Relaxed surfaces of Sr5Nb14O28 (P-6)

Miller indices refer to the conventional cell with roughly a = 7.8 Å, c = 12.7 Å. A slab's termination, or an adsorbate's site, needn't be the most stable one. Unless it was free, the lattice is the bulk crystal's, which may come from another functional.

A (0001) slab (28 Nb, 56 O and 10 Sr atoms), relaxed in r2SCAN:
94
Lattice="7.834 0 0 0 13.5689 0 0 0 27.9904" pbc="T T F"
Sr 0.011 0.003 8.015
O 1.663 0.318 9.64
O 6.737 1.269 9.64
O 7.287 11.985 9.639
O 1.129 3.195 9.697
O 6.143 4.167 9.687
O 3.34 5.139 9.667
O 0.549 6.147 9.679
O 5.609 7.112 9.666
O 2.776 8.102 9.666
O 5.051 10.028 9.69
O 2.215 11.001 9.702
O 4.493 12.95 9.707
O 3.922 2.247 9.757
O 7.828 9.059 9.751
Nb 7.823 4.511 10.808
Nb 5.024 5.488 10.811
Nb 2.24 6.463 10.799
Nb 4.472 8.394 10.808
Nb 3.927 11.32 10.832
Nb 3.371 0.646 10.906
Nb 0.57 1.624 10.908
Nb 5.605 2.583 10.896
Nb 2.801 3.548 10.876
Nb 7.259 7.417 10.859
Nb 1.674 9.379 10.87
Nb 6.705 10.345 10.89
Nb 1.131 12.272 10.908
Nb 6.152 13.248 10.911
O 3.322 5.212 12.112
O 5.568 7.061 12.11
O 2.841 8.079 12.105
O 1.68 0.288 12.165
O 6.756 1.308 12.168
O 1.111 3.25 12.202
O 6.169 4.222 12.18
O 0.564 6.115 12.164
O 5.006 10.017 12.184
O 2.26 10.983 12.207
O 7.249 11.977 12.161
O 4.476 12.903 12.219
O 3.92 2.264 12.316
O 7.831 9.042 12.301
Sr 5.388 0.845 14.037
Sr 1.957 1.697 14.032
Sr 4.407 4.243 13.963
Sr 0 4.524 13.982
Sr 1.471 7.63 13.954
Sr 5.874 8.481 13.959
Sr 0.49 11.028 14.027
Sr 3.917 11.308 14.009
O 3.914 2.258 15.69
O 0.003 9.049 15.674
O 1.089 3.233 15.806
O 6.177 4.199 15.783
O 3.332 5.192 15.829
O 0.559 6.119 15.771
O 5.597 7.072 15.825
O 2.839 8.093 15.822
O 5.028 10.035 15.788
O 2.252 11.006 15.81
O 4.481 12.899 15.826
O 1.651 0.276 15.88
O 6.758 1.294 15.885
O 7.239 11.996 15.878
Nb 3.342 0.633 17.132
Nb 5.591 2.594 17.121
Nb 2.788 3.56 17.1
Nb 5.048 5.488 17.082
Nb 2.235 6.464 17.079
Nb 7.288 7.43 17.085
Nb 4.487 8.409 17.082
Nb 1.688 9.367 17.094
Nb 6.718 10.333 17.114
Nb 0.555 1.61 17.182
Nb 0.01 4.535 17.158
Nb 3.906 11.296 17.182
Nb 1.107 12.272 17.179
Nb 6.157 13.247 17.191
O 3.911 2.274 18.239
O 0.005 9.032 18.233
O 1.692 0.328 18.324
O 6.693 1.318 18.325
O 1.134 3.244 18.3
O 6.132 4.216 18.288
O 0.576 6.166 18.283
O 5.046 9.98 18.293
O 2.226 10.952 18.303
O 7.257 11.923 18.323
O 4.466 12.931 18.311
O 3.37 5.2 18.352
O 5.58 7.103 18.35
O 2.82 8.054 18.35
Sr 3.928 6.787 19.975

A (11-22) slab (56 Nb, 112 O and 20 Sr atoms), relaxed in r2SCAN with the first 71 atoms held:
188
Lattice="13.5689 0 0 0 14.8286 0 0 0 28.6037" pbc="T T F"
O 7.068 0.819 11.939
Sr 4.236 3.017 11.922
O 0.315 8.167 11.876
O 5.201 5.163 11.989
O 11.985 12.633 12.067
Nb 3.558 6.514 12.203
Nb 10.342 13.979 12.235
O 10.98 7.815 12.333
O 2.261 4.711 12.399
O 4.204 0.555 12.473
O 9.046 12.436 12.592
Nb 0.644 6.221 12.675
Nb 7.429 13.685 12.706
Sr 0.851 2.502 12.75
O 1.3 0.199 12.935
O 12.904 4.511 12.927
O 8.053 7.547 12.873
O 6.156 12.094 13.044
Sr 8.482 2.239 13.172
Nb 11.307 5.972 13.184
Nb 4.523 13.339 13.154
O 5.201 7.259 13.337
O 10.03 4.219 13.396
O 11.985 14.768 13.352
O 3.218 11.794 13.526
Nb 8.406 5.631 13.638
O 2.261 6.875 13.746
Nb 1.622 13.082 13.661
O 7.068 3.973 13.901
O 0.315 11.473 13.933
O 9.046 14.599 13.939
Nb 5.483 5.337 14.11
Nb 12.268 12.788 14.132
O 12.94 6.62 14.252
O 4.204 3.61 14.373
O 6.12 14.215 14.352
O 10.98 11.219 14.45
Nb 2.582 5.034 14.582
Nb 9.367 12.499 14.613
O 10.002 6.321 14.734
Sr 4.523 1.206 14.832
Sr 6.784 8.621 14.832
O 3.245 13.923 14.82
O 1.3 3.353 14.898
O 8.053 10.852 14.929
Nb 13.248 4.752 15.051
Nb 6.464 12.203 15.074
Sr 11.02 0.948 15.247
O 7.1 6.098 15.202
O 11.985 3.093 15.315
O 0.284 13.578 15.264
O 5.201 10.564 15.393
Nb 10.342 4.445 15.529
Nb 3.558 11.909 15.56
O 9.046 2.642 15.725
O 4.195 5.746 15.658
O 10.988 13.315 15.798
O 2.261 10.366 15.918
Nb 7.429 4.151 16.001
Nb 0.644 11.616 16.032
Sr 7.635 0.432 16.076
O 1.268 5.478 16.198
O 6.12 2.441 16.252
O 8.085 12.958 16.261
O 12.94 10.024 16.37
Sr 1.698 0.169 16.498
Nb 4.523 3.903 16.51
Nb 11.307 11.269 16.48
O 3.245 2.149 16.721
O 11.985 5.189 16.662
O 5.201 12.699 16.678
O 11.535 9.487 7.614
O 5.024 0.969 7.668
O 11.178 0.891 7.894
O 3.958 7.725 7.859
O 6.54 3.619 7.959
Sr 4.725 5.347 8.035
O 8.067 0.665 8.061
O 1.943 0.769 8.159
O 1.175 7.572 8.207
Nb 2.616 9.092 8.184
Nb 9.723 1.973 8.317
Sr 12.296 4.945 8.363
Nb 6.598 1.82 8.54
O 10.288 3.803 8.538
Nb 13.189 8.883 8.49
O 6.76 9.815 8.494
O 3.458 3.348 8.553
O 11.919 7.234 8.708
Nb 3.593 1.478 8.78
O 9.098 7.084 9.038
Nb 10.392 8.677 9.025
O 13.552 2.963 9.147
Sr 8.17 4.855 9.227
O 3.929 9.97 9.269
Nb 7.523 8.459 9.39
Nb 0.583 1.132 9.507
O 6.175 6.756 9.494
O 13.07 14.359 9.541
O 1.174 9.663 9.567
O 8.229 2.41 9.796
Nb 11.196 0.439 9.876
Nb 4.485 8.047 9.89
O 5.244 1.983 10.046
Sr 1.814 4.333 9.952
O 3.292 6.299 10.067
O 12.004 9.393 10.139
O 9.96 13.779 10.167
Nb 8.365 0.321 10.313
Nb 1.572 7.675 10.317
O 0.24 6.011 10.516
O 9.08 9.117 10.528
Sr 5.763 11.221 10.486
O 2.23 1.87 10.626
O 7.011 13.479 10.589
Nb 12.253 7.4 10.814
Nb 5.507 14.813 10.823
O 10.966 5.74 11.025
O 6.135 8.804 10.951
O 12.784 1.427 11.12
O 4.213 13.204 11.068
Sr 11.201 3.359 11.251
Nb 9.377 7.156 11.287
Nb 2.591 14.525 11.314
O 3.215 8.39 11.41
O 9.994 1.118 11.493
O 8.097 5.456 11.532
O 1.314 12.925 11.549
Nb 6.469 6.818 11.719
Sr 13.551 10.629 11.676
Nb 13.244 14.265 11.757
O 9.998 9.723 16.858
Nb 1.611 3.552 16.955
Nb 8.393 11.059 16.977
O 9.05 4.818 17.078
O 0.282 1.915 17.214
O 2.221 12.504 17.23
O 7.1 9.424 17.255
Nb 12.27 3.259 17.399
Nb 5.502 10.738 17.438
O 6.154 4.584 17.586
O 10.965 1.519 17.661
O 12.912 12.171 17.704
Nb 9.377 2.96 17.87
Nb 2.57 10.49 17.913
Sr 13.531 6.563 18.009
O 4.178 9.155 18.017
O 3.209 4.22 18.097
O 8.021 1.268 18.192
O 1.253 8.794 18.226
O 10.013 11.832 18.167
Sr 11.238 13.949 18.229
Nb 6.429 2.749 18.377
Nb 13.196 10.186 18.389
O 0.301 4.01 18.528
O 7.071 11.609 18.61
O 5.178 1.049 18.799
O 11.935 8.46 18.799
O 2.176 0.631 18.878
Nb 3.441 2.368 18.874
Nb 10.239 9.818 18.855
Sr 5.261 13.5 18.943
O 11 3.651 18.981
O 8.947 8.313 19.049
O 4.183 11.358 19.153
Nb 0.652 2.067 19.305
Nb 7.526 9.559 19.271
O 12.947 0.357 19.398
Sr 0.999 13.32 19.379
O 8.116 3.347 19.512
O 1.288 10.916 19.606
Nb 11.423 1.868 19.774
Nb 4.617 9.606 19.923
O 9.967 0.17 20.14
Nb 8.413 1.484 20.101
O 11.923 10.546 20.133
O 5.21 3.06 20.156
Nb 1.567 8.97 20.176
Sr 8.63 12.748 20.248
O 2.214 2.722 20.322
O 9.017 10.474 20.335
O 0.302 7.417 20.426
O 6.941 14.581 20.516
Nb 12.509 8.763 20.674
Nb 5.825 1.376 20.771
O 12.83 2.518 20.793
O 6.214 9.963 20.846
O 3.272 8.681 21.031

A (10-11) slab (28 Nb, 56 O and 10 Sr atoms), relaxed in r2SCAN with the first 37 atoms held:
94
Lattice="7.834 0 0 3.917 14.3019 0 0 0 27.1565" pbc="T T F"
O 2.839 1.305 11.403
O 5.023 5.447 11.425
Nb 11.188 14.186 11.382
Nb 6.715 6.756 11.776
O 2.221 8.091 11.771
Sr 5.879 3.129 11.934
O 4.481 12.55 11.946
O 7.834 4.885 12.24
Nb 6.147 13.722 12.228
O 5.582 0.823 12.298
Nb 9.516 6.293 12.634
O 5.049 7.627 12.631
Sr 1.465 2.727 12.68
O 7.284 12.046 12.76
Nb 8.955 13.256 13.091
O 0.554 0.424 13.161
O 2.839 4.575 13.165
O 7.834 7.128 13.449
Nb 4.483 5.845 13.484
O 10.054 11.62 13.673
Nb 3.917 12.757 13.913
O 7.247 14.239 13.942
O 5.582 4.093 14.06
Nb 7.271 5.374 14.341
O 2.821 6.753 14.375
O 5.049 11.156 14.533
Nb 6.715 12.35 14.79
O 10.092 13.818 14.847
O 8.388 3.592 14.867
Nb 2.23 4.923 15.194
O 5.564 6.301 15.214
Sr 7.834 1.251 15.419
O 7.834 10.748 15.399
Nb 9.516 11.887 15.649
Sr 4.406 1.114 15.672
O 3.33 3.207 15.704
O 5.023 13.363 15.691
O 2.026 1.03 7.763
O 3.443 3.775 7.842
Nb 3.628 1.924 8.153
O 9.681 7.212 8.209
O 5.103 0.495 8.284
O 7.19 3.178 8.319
O 6.937 9.598 8.432
Sr 1.347 4.698 8.614
Nb 3.128 8.569 8.589
O 4.583 7.08 8.688
Nb 6.69 1.423 8.947
Sr 5.377 4.774 8.875
O 11.683 14.138 9.248
Nb 6.127 8.276 9.334
O 9.644 9.559 9.449
O 7.276 6.516 9.606
Nb 1.756 0.782 9.738
O 4.979 2.402 9.792
O 4.479 9.135 9.998
Nb 8.987 7.675 10.152
O 6.747 13.404 10.198
Nb 4.486 0.372 10.531
Sr 7.897 11.078 10.475
O 2.239 5.936 10.607
O 7.895 1.859 10.672
O 7.304 8.651 10.945
Nb 3.927 7.196 10.996
O 9.491 12.954 11.031
Nb 5.04 4.458 16.023
O 8.395 5.811 16.045
O 2.832 10.193 16.214
Sr 3.883 7.874 16.32
O 6.187 2.665 16.539
Nb 4.507 11.453 16.484
O 7.827 12.991 16.602
Nb 7.858 4.042 16.896
O 3.359 5.366 16.92
O 5.544 9.713 17.17
O 1.08 2.217 17.429
Nb 7.377 10.946 17.352
O 10.692 12.426 17.375
Nb 2.851 3.511 17.721
O 6.131 4.855 17.779
O 8.419 9.391 17.814
O 3.957 1.604 18.028
Sr 5.947 14.218 17.957
Nb 10.016 10.533 18.131
O 5.619 11.881 18.366
Nb 5.505 3.117 18.511
O 3.393 8.891 18.709
Sr 9.371 13.834 18.743
O 8.996 4.343 18.768
O 8.545 11.649 18.927
Nb 4.774 10.106 18.959
O 6.674 1.525 19.367
Nb 8.172 2.733 19.393
O 4.009 3.869 19.361

A (0001) slab (14 Nb, 28 O and 5 Sr atoms), relaxed in r2SCAN with the first 18 atoms held:
47
Lattice="7.834 0 0 -3.917 6.7844 0 0 0 26.0439" pbc="T T F"
Sr 5.382 0.851 12.049
Sr 1.962 1.698 12.049
Sr 4.406 4.236 12.049
Sr 0 4.523 12.049
O 3.917 2.261 13.739
O 1.106 3.245 13.848
O -1.659 4.204 13.848
O 0.554 6.12 13.848
O 1.665 0.284 13.906
O 6.756 1.3 13.906
O 3.33 5.201 13.906
Nb 3.354 0.644 15.167
Nb 0.566 1.622 15.175
Nb 5.599 2.582 15.167
Nb 2.798 3.558 15.167
Nb 0 4.523 15.224
Nb -2.796 5.483 15.175
Nb 2.23 6.464 15.175
O 1.701 0.328 7.765
O 6.7 1.309 7.765
O 3.917 2.261 7.848
O 1.139 3.225 7.778
O -1.693 4.185 7.778
O 3.351 5.148 7.765
O 0.554 6.158 7.778
Nb 3.353 0.636 8.947
Nb 0.554 1.609 8.895
Nb 5.607 2.586 8.947
Nb 2.791 3.563 8.947
Nb 0 4.523 8.879
Nb -2.801 5.5 8.895
Nb 2.247 6.46 8.895
O 1.66 0.278 10.201
O 6.764 1.298 10.201
O 3.328 5.208 10.201
O 1.095 3.234 10.253
O -1.664 4.219 10.253
O 0.568 6.116 10.253
O 3.917 2.261 10.383
O 3.917 2.261 16.32
O 1.134 3.217 16.378
O -1.698 4.194 16.378
O 0.564 6.158 16.378
O 1.668 0.32 16.453
O 6.723 1.284 16.453
O 3.36 5.18 16.453
Sr 0 0 18.006

A (12-33) slab (70 Nb, 140 O and 25 Sr atoms), relaxed in r2SCAN with the first 87 atoms held:
235
Lattice="14.8286 0 0 -2.0694 20.6232 0 0 0 26.3429" pbc="T T F"
Sr 13.966 4.377 11.255
Sr 6.551 2.145 11.619
Nb 10.133 2.5 11.806
Nb 9.84 5.447 11.818
Nb 9.546 8.399 11.814
Nb 9.2 11.339 11.787
Nb 8.943 14.284 11.82
Nb 8.65 17.244 11.813
Nb 8.36 20.185 11.82
O 8.783 0.909 11.92
O 8.494 3.799 11.918
O 7.955 9.709 11.942
O 7.655 12.687 11.944
O 7.334 15.617 11.877
O 7.08 18.567 11.919
O 4.029 1.894 12.035
O 3.676 4.834 12.017
O 8.297 6.784 11.962
O 2.736 13.666 12.006
O 2.482 16.6 12.04
O 2.182 19.577 12.042
O 3.409 7.81 12.078
O 3.12 10.699 12.076
Sr 12.929 7.434 12.444
Sr 11.638 18.655 12.712
O 0.572 0.057 12.865
Nb 2.082 1.698 12.877
O 0.372 3.031 12.914
Nb 1.833 4.648 12.91
O 0.08 5.943 12.913
Nb 1.492 7.584 12.891
O -0.166 8.947 12.935
Nb 1.199 10.545 12.885
O -0.528 11.85 12.939
Nb 0.896 13.484 12.883
Nb 0.613 16.424 12.878
O -1.045 17.714 12.935
Nb 0.306 19.37 12.881
Sr 13.191 1.506 12.984
O -0.786 14.8 12.988
O 10.889 1.092 13.239
O 10.629 4.006 13.186
O 10.076 9.956 13.226
O 9.784 12.868 13.225
O 9.44 15.863 13.186
O 10.461 7.001 13.291
O 9.176 18.775 13.251
Sr 11.896 11.609 13.443
Sr 4.482 9.377 13.808
Nb 8.943 0.892 14.008
Nb 8.65 3.853 14.001
Nb 8.36 6.793 14.008
Nb 8.064 9.732 13.994
Nb 7.771 12.679 14.006
Nb 7.477 15.631 14.002
Nb 7.13 18.571 13.975
O 7.334 2.225 14.065
O 7.08 5.175 14.108
O 6.714 8.141 14.108
O 6.425 11.031 14.106
O 5.886 16.941 14.13
O 5.586 19.919 14.132
O 2.736 0.275 14.194
O 2.482 3.208 14.228
O 2.182 6.186 14.23
O 1.959 9.126 14.223
O 1.607 12.066 14.206
O 6.227 14.016 14.15
O 1.339 15.042 14.267
O 1.051 17.931 14.264
Sr 10.859 14.666 14.632
Sr 11.638 5.264 14.901
Nb 0.896 0.093 15.071
Nb 0.613 3.033 15.066
O 13.783 4.323 15.123
Nb 0.306 5.978 15.069
O 13.332 7.289 15.054
Nb 0.012 8.93 15.065
O 13.131 10.263 15.102
Nb -0.236 11.88 15.099
O 12.839 13.175 15.101
Nb -0.577 14.816 15.079
O 12.593 16.179 15.123
Nb -0.871 17.777 15.073
O 12.231 19.082 15.127
O 14.043 1.409 15.176
Sr 11.122 8.738 15.172
O 3.862 15.274 7.318
O 4.834 9.517 7.784
O 10.902 8.337 8.246
Sr -0.015 13.431 8.185
Sr 0.795 4.492 8.384
Nb 4.547 1.904 8.544
O 2.922 3.286 8.534
O 2.678 6.141 8.512
Nb 3.676 10.893 8.53
O 2.011 12.172 8.466
Nb 3.396 13.797 8.526
O 1.618 15.07 8.549
Nb 3.079 16.648 8.524
O 1.497 17.997 8.544
O 3.287 0.287 8.561
Nb 4.301 4.811 8.623
Nb 3.997 7.949 8.558
O 2.359 9.183 8.573
Nb 2.82 19.612 8.618
O 9.681 14.299 8.737
O 13.238 1.332 8.808
Sr -0.998 17.754 8.821
O 9.849 11.338 8.892
O 13.167 4.282 8.972
Sr -0.128 8.632 9.008
O 12.093 16.129 9.039
O 11.837 19.05 9.004
O 12.795 10.096 9.1
O 12.59 13.165 9.233
O 10.282 2.526 9.408
O 4.979 6.541 9.442
O 9.976 5.51 9.47
Nb 10.935 9.807 9.502
O 8.728 17.262 9.545
O 8.579 20.134 9.497
Nb 10.67 12.919 9.597
Nb 10.24 15.965 9.643
Nb 11.644 1.151 9.69
Nb 11.381 4.188 9.687
Nb 11.241 7.095 9.707
Nb 10.103 18.755 9.743
O 5.492 0.578 9.819
O 5.181 3.444 9.814
O 13.18 7.128 9.802
O 4.213 12.35 9.756
O 3.706 18.139 9.83
O 3.924 15.31 9.92
Sr 0.12 0.278 10.092
Nb 3.512 0.334 10.707
Nb 3.216 3.287 10.719
O 1.531 4.642 10.733
Nb 2.931 6.277 10.743
Nb 2.646 9.193 10.712
O 0.964 10.443 10.722
Sr 13.643 11.522 10.676
Nb 2.31 12.138 10.7
O 0.534 13.438 10.695
Nb 1.958 15.073 10.687
O 0.307 16.456 10.726
Nb 1.723 18.037 10.712
O 0.02 19.335 10.716
O 1.876 1.715 10.766
O 1.297 7.571 10.755
Sr 13.158 15.003 10.851
O 10.886 14.481 11.043
O 12.168 2.691 11.058
O 11.525 8.708 11.127
O 11.238 11.557 11.085
O 10.675 17.342 11.119
O 10.517 20.416 11.134
O 11.816 5.474 11.205
Sr 5.003 16.784 11.679
O 9.458 2.439 15.394
O 8.831 8.319 15.402
O 8.634 11.262 15.39
O 8.031 17.18 15.42
O 7.686 20.129 15.425
O 9.193 5.408 15.474
O 8.388 14.249 15.454
Sr 9.822 18.936 15.641
Sr 2.389 16.632 15.993
Nb 7.167 5.205 16.141
Nb 7.502 2.249 16.161
Nb 6.916 8.131 16.173
Nb 6.667 11.084 16.196
Nb 6.358 14.033 16.19
Nb 6.052 16.989 16.2
Nb 5.698 19.919 16.168
O 6.13 0.625 16.314
O 5.849 3.559 16.328
O 5.533 6.53 16.282
O 5.26 9.497 16.3
O 4.668 15.381 16.324
O 4.34 18.249 16.318
O 1.343 1.639 16.439
O 0.653 7.487 16.405
O 5.038 12.408 16.397
O -0.122 16.351 16.446
O -0.498 19.312 16.434
O 1.042 4.546 16.451
O 0.297 10.533 16.556
O -0.028 13.315 16.615
Sr 10.73 1.265 17.128
O 11.146 14.417 17.095
O 11.037 17.451 17.12
O 12.18 5.663 17.196
Nb 12.716 16.294 17.226
O 10.797 20.473 17.204
Nb 14.252 1.433 17.309
O 12.64 2.741 17.317
Nb 13.933 4.349 17.301
Nb 13.649 7.19 17.276
O 12.042 8.587 17.297
Sr 9.654 12.204 17.329
Nb 12.507 19.134 17.333
Nb 13.444 9.968 17.439
Nb 12.999 13.491 17.35
Sr 9.144 15.943 17.383
O 8.243 0.838 17.595
O 8.011 3.852 17.602
O 7.625 6.701 17.605
O 7.39 9.656 17.606
O 12.221 11.654 17.646
O 7.212 12.643 17.627
O 6.817 15.563 17.625
O 6.468 18.531 17.601
Sr 2.561 3.23 17.923
Sr 9.796 5.671 17.913
Nb 6.268 0.692 18.246
Nb 6.062 3.617 18.239
Nb 5.642 6.475 18.234
Nb 5.533 9.472 18.307
Nb 5.267 12.438 18.34
Nb 4.917 15.386 18.327
Nb 4.628 18.343 18.327
O 0.209 0.046 18.438
O 0.07 2.986 18.412
O -0.498 5.855 18.494
O 3.45 16.718 18.46
O -1.668 17.7 18.482
O 4.846 2.015 18.638
O 4.495 4.885 18.573
O -0.644 8.777 18.582
O 13.283 14.8 18.58
O 4.238 10.862 18.798
O 5.761 7.967 19.523
O 4.504 19.855 19.544
O 5.294 13.953 19.602

A (11-20) slab (42 Nb, 84 O and 15 Sr atoms), relaxed in r2SCAN with the first 53 atoms held:
141
Lattice="12.5904 0 0 0 13.5689 0 0 0 27.1918" pbc="T T F"
Nb 3.177 3.226 11.617
Nb 9.413 3.226 11.617
O 1.946 12.301 11.639
O 10.644 12.301 11.639
O 4.438 12.269 11.658
O 8.153 12.269 11.658
O 4.438 1.584 12.149
O 8.153 1.584 12.149
O 1.946 1.584 12.186
O 10.644 1.584 12.186
Nb 3.177 6.14 12.173
Nb 9.413 6.14 12.173
Sr 0 0 12.736
O 2.056 4.523 12.736
O 4.605 4.523 12.736
O 7.986 4.523 12.736
O 10.534 4.523 12.736
Nb 3.119 9.046 12.736
Sr 6.295 9.046 12.736
Nb 9.471 9.046 12.736
Sr 6.295 2.549 13.225
O 2.004 7.413 13.3
O 4.496 7.449 13.289
O 8.094 7.449 13.289
O 10.586 7.413 13.3
Nb 3.169 11.947 13.302
Nb 9.421 11.947 13.302
O 4.496 10.324 13.842
O 8.094 10.324 13.842
Nb 3.169 1.301 13.857
Nb 9.421 1.301 13.857
O 2.004 10.351 13.868
O 10.586 10.351 13.868
Sr 6.295 5.934 14.201
Nb 3.177 4.202 14.418
Nb 9.413 4.202 14.418
O 1.946 13.253 14.383
O 4.438 13.285 14.401
O 8.153 13.285 14.401
O 10.644 13.253 14.383
Sr 6.295 11.871 14.698
O 2.004 2.589 14.956
O 4.496 2.58 14.993
O 8.094 2.58 14.993
O 10.586 2.589 14.956
Nb 3.169 7.105 14.966
Nb 9.421 7.105 14.966
Nb 3.177 10.011 15.534
Nb 9.413 10.011 15.534
O 1.946 5.516 15.556
O 4.438 5.484 15.575
O 8.153 5.484 15.575
O 10.644 5.516 15.556
Nb 3.036 10.045 7.923
Nb 9.555 10.045 7.923
Sr 6.295 2.289 8.252
O 4.343 8.607 8.263
O 8.248 8.607 8.263
O 1.804 8.671 8.439
O 10.786 8.671 8.439
Nb 3.205 12.959 8.37
Nb 9.385 12.959 8.37
O 4.511 11.359 8.802
O 8.079 11.359 8.802
Nb 3.163 2.222 8.883
Nb 9.427 2.222 8.883
O 1.961 11.408 8.873
O 10.629 11.408 8.873
Sr 6.295 9.517 9.132
O 1.976 0.639 9.345
O 10.614 0.639 9.345
O 4.579 0.698 9.316
O 8.011 0.698 9.316
Nb 3.067 5.016 9.481
Nb 9.524 5.016 9.481
O 4.535 3.541 9.807
O 8.056 3.541 9.807
O 1.928 3.534 9.945
O 10.662 3.534 9.945
Nb 3.187 8.129 9.918
Nb 9.403 8.129 9.918
Sr 0 8.2 10.101
Sr 6.295 12.75 10.19
O 4.399 6.427 10.297
O 8.192 6.427 10.297
O 1.921 6.522 10.255
O 10.67 6.522 10.255
Nb 3.164 11.029 10.554
Nb 9.426 11.029 10.554
Sr 6.295 5.038 10.78
O 1.953 9.355 11.045
O 4.484 9.365 11.045
O 8.106 9.365 11.045
O 10.637 9.355 11.045
Nb 3.187 0.331 11.073
Nb 9.403 0.331 11.073
O 1.962 8.337 16.107
O 10.629 8.337 16.107
O 4.408 8.36 16.083
O 8.183 8.36 16.083
Nb 3.127 12.945 16.07
Nb 9.463 12.945 16.07
Nb 3.111 2.328 16.631
Nb 9.479 2.328 16.631
Sr 0 6.768 16.601
O 1.982 11.298 16.605
O 10.608 11.298 16.605
O 4.469 11.379 16.618
O 8.121 11.379 16.618
Sr 6.295 1.991 16.746
O 1.893 0.743 17.28
O 4.307 0.724 17.323
O 8.283 0.724 17.323
O 10.698 0.743 17.28
Nb 3.177 5.106 17.251
Nb 9.414 5.106 17.251
O 4.579 3.574 17.606
O 8.011 3.574 17.606
Sr 6.295 8.114 17.591
O 2.067 3.593 17.712
O 10.523 3.593 17.712
Nb 3.13 8.111 17.832
Nb 9.461 8.111 17.832
O 1.996 6.481 18.079
O 10.594 6.481 18.079
O 4.516 6.461 18.19
O 8.074 6.461 18.19
Nb 3.054 10.894 18.272
Nb 9.537 10.894 18.272
O 4.524 9.474 18.61
O 8.066 9.474 18.61
Sr 6.295 11.375 18.555
Sr 6.295 4.883 18.735
Nb 2.839 0.012 18.821
Nb 9.751 0.012 18.821
O 2.015 9.325 18.797
O 10.575 9.325 18.797
O 1.724 12.222 19.222
O 10.866 12.222 19.222
O 4.244 12.33 19.273
O 8.347 12.33 19.273
